Relaxed surfaces of Mg3ZnS4 (P-43m)

Miller indices refer to the conventional cell with roughly a = 5.6 Å. A slab's termination, or an adsorbate's site, needn't be the most stable one. Unless it was free, the lattice is the bulk crystal's, which may come from another functional.

A (110) slab (9 Mg, 12 S and 3 Zn atoms), relaxed in r2SCAN with the first 8 atoms held:
24
Lattice="5.5942 0 0 0 7.9114 0 0 0 24.2595" pbc="T T F"
S 1.363 3.956 11.116
S 1.363 0 11.216
Mg 2.797 1.978 11.166
Mg 2.797 5.934 11.166
Zn 0 0 13.144
S 4.231 1.928 13.144
Mg 0 3.956 13.144
S 4.231 5.984 13.144
S 1.355 0 7.117
S 1.212 3.956 7.137
Mg 2.482 2.014 7.548
Mg 2.482 5.898 7.548
Mg 0.015 0 9.131
Zn 0.031 3.956 9.132
S 4.24 2.035 9.187
S 4.24 5.877 9.187
S 1.404 0 15.047
Mg 2.827 1.98 15.188
S 1.386 3.956 15.153
Mg 2.827 5.932 15.188
Zn 5.227 3.956 16.648
Mg 5.335 0 16.767
S 4.193 2.034 17.193
S 4.193 5.878 17.193

A (210) slab (30 Mg, 40 S and 10 Zn atoms), relaxed in r2SCAN:
80
Lattice="11.1885 0 0 0 12.5091 0 0 0 26.8291" pbc="T T F"
Mg 3.977 11.16 7.537
S 10.04 5.842 7.64
S 1.782 12.056 7.633
S 6.302 11.866 7.672
S 3.681 5.677 7.789
Mg 1.171 5.407 7.991
Mg 7.726 1.05 8.604
Zn 4.997 7.196 8.786
Mg 2.677 1.337 8.861
Zn 10.634 7.611 8.856
S 9.704 9.587 8.924
S 6.814 3.187 8.972
S 4.188 9.325 9.104
S 1.369 3.27 9.204
Mg 8.425 4.965 9.349
Mg 0.137 11.325 9.387
Mg 5.665 11.165 9.893
Mg 3.046 4.884 9.969
S 9.755 0.693 10.059
S 6.909 6.877 10.076
S 1.326 6.872 10.246
S 4.317 0.683 10.489
Mg 8.339 8.832 10.771
Zn 5.772 2.552 10.913
Zn 11.026 2.554 10.855
Mg 2.694 8.799 10.949
S 9.722 4.41 11.414
S 1.301 10.696 11.502
S 4.406 4.289 11.78
S 7.022 10.624 11.769
Mg 8.538 0.017 12.119
Mg 11.161 6.227 12.191
Mg 5.709 6.308 12.171
Mg 2.785 12.489 12.246
S 1.314 1.886 12.658
S 9.77 8.176 12.69
S 7.048 1.853 12.779
S 4.254 8.19 12.772
Mg 8.358 3.817 13.339
Zn 11.143 10 13.298
Mg 2.764 3.689 13.49
Zn 5.549 10.015 13.531
S 1.453 5.653 14.05
S 4.176 11.839 14.14
S 9.848 11.824 14.057
S 6.908 5.619 14.171
Mg 5.567 1.279 14.638
Mg 8.379 7.525 14.583
Mg 0.115 1.197 14.658
Mg 2.944 7.488 14.71
S 10 3.217 15.05
S 1.428 9.39 15.06
S 6.896 9.318 15.327
S 4.128 3.095 15.415
Zn 0.178 4.954 15.916
Mg 8.288 11.216 15.88
Zn 5.432 4.951 15.974
Mg 2.745 11.182 16.058
S 9.911 6.823 16.34
S 6.921 0.634 16.583
S 1.315 0.628 16.753
S 4.16 6.813 16.77
Mg 8.641 2.622 16.86
Mg 0.071 8.849 16.936
Mg 5.731 8.69 17.442
Mg 2.831 2.541 17.48
S 6.963 4.235 17.625
S 9.783 10.69 17.725
S 1.22 4.318 17.857
S 4.11 10.427 17.905
Zn 10.591 0.31 18.043
Mg 8.272 6.169 17.968
Zn 5.04 12.403 17.974
Mg 2.132 6.456 18.225
Mg 6.765 2.099 18.838
S 9.276 1.828 19.041
S 4.446 1.663 19.189
S 7.376 7.958 19.196
S 0.708 8.149 19.157
Mg 9.572 8.855 19.292

A (331) slab (24 Mg, 32 S and 8 Zn atoms), relaxed in r2SCAN with the first 32 atoms held:
64
Lattice="7.9114 0 0 3.9557 17.2426 0 0 0 23.6817" pbc="T T F"
S 7.911 11.775 9.727
S 2.028 3.211 9.792
S 5.883 3.211 9.792
S 3.956 11.752 9.824
Zn 3.956 4.538 10.105
Mg 7.911 4.538 10.105
Mg 5.934 13.159 10.105
Mg 9.889 13.159 10.105
S 7.911 17.22 11.01
S 2.028 8.656 11.075
S 5.883 8.656 11.075
S 3.956 17.197 11.108
Mg 1.978 1.361 11.388
Mg 5.934 1.361 11.388
Zn 3.956 9.983 11.388
Mg 7.911 9.983 11.388
S 3.956 5.422 12.294
S 7.911 5.399 12.391
S 5.883 14.101 12.359
S 9.939 14.101 12.359
Mg 1.978 6.806 12.671
Mg 5.934 6.806 12.671
Zn 3.956 15.428 12.671
Mg 7.911 15.428 12.671
S 1.928 2.303 13.642
S 5.984 2.303 13.642
S 3.956 10.867 13.577
S 7.911 10.844 13.675
Mg 3.956 3.63 13.955
Zn 7.911 3.63 13.955
Mg 5.934 12.251 13.955
Mg 9.889 12.251 13.955
S 3.956 0.717 7.082
S 7.911 0.902 7.145
S 5.982 9.507 7.144
S 9.841 9.507 7.144
Mg 3.956 10.524 7.747
Mg 2.03 1.824 7.793
Mg 5.881 1.824 7.793
Zn 7.911 10.335 7.876
Zn 7.911 16.05 8.376
S 5.964 14.901 8.51
S 9.859 14.901 8.51
Mg 3.956 16.184 8.545
S 3.956 6.192 8.559
S 7.911 6.327 8.61
Mg 2.006 7.565 8.619
Mg 5.906 7.565 8.619
Mg 1.978 0.241 14.718
Mg 5.933 0.241 14.718
Zn 7.911 8.884 14.703
Mg 3.956 8.88 14.753
S 1.904 7.699 15.102
S 6.007 7.699 15.102
S 3.956 16.241 15.05
S 7.911 16.214 15.133
Zn 7.911 14.076 16.038
Mg 1.925 5.471 16.073
Mg 5.987 5.471 16.073
Mg 3.956 14.116 16.132
S 7.911 4.183 16.265
S 3.956 4.363 16.303
S 5.997 12.96 16.315
S 9.826 12.96 16.315

A (211) slab (15 Mg, 20 S and 5 Zn atoms), relaxed in r2SCAN with the first 12 atoms held:
40
Lattice="7.9114 0 0 0 9.6895 0 0 0 25.7681" pbc="T T F"
Mg 1.978 3.23 11.728
Mg 5.934 3.23 11.728
S 1.928 5.673 11.757
S 5.984 5.673 11.757
S 3.956 8.903 12.812
Zn 0 6.46 12.87
Mg 3.956 6.46 12.87
S 0 8.821 12.87
Mg 1.978 0 14.012
Mg 5.934 0 14.012
S 2.028 2.443 14.04
S 5.883 2.443 14.04
S 5.951 2.649 7.041
Mg 4.143 3.672 8.231
S 0.048 5.88 8.185
S 3.934 5.934 8.188
Zn 7.407 3.798 8.304
Mg 5.929 1.354 8.956
S 2.067 9.024 9.318
Mg 5.937 6.484 9.358
Mg 2.002 6.599 9.407
S 5.93 8.877 9.704
S 4 2.381 10.391
S 7.851 2.433 10.366
Zn 3.837 9.507 10.582
Mg 0.183 9.581 10.598
S 7.833 5.673 15.065
Mg 0.009 3.227 15.231
Zn 3.964 3.265 15.238
S 3.955 5.645 15.201
Mg 1.896 6.471 16.091
S 5.893 8.91 16.333
S 1.899 8.886 16.404
Mg 5.948 6.424 16.515
Zn 7.807 0.29 16.938
Mg 3.919 0.379 17.097
S 0.102 2.393 17.505
S 3.898 2.667 17.46
Mg 6.014 3.567 18.206
S 6.342 5.788 18.685
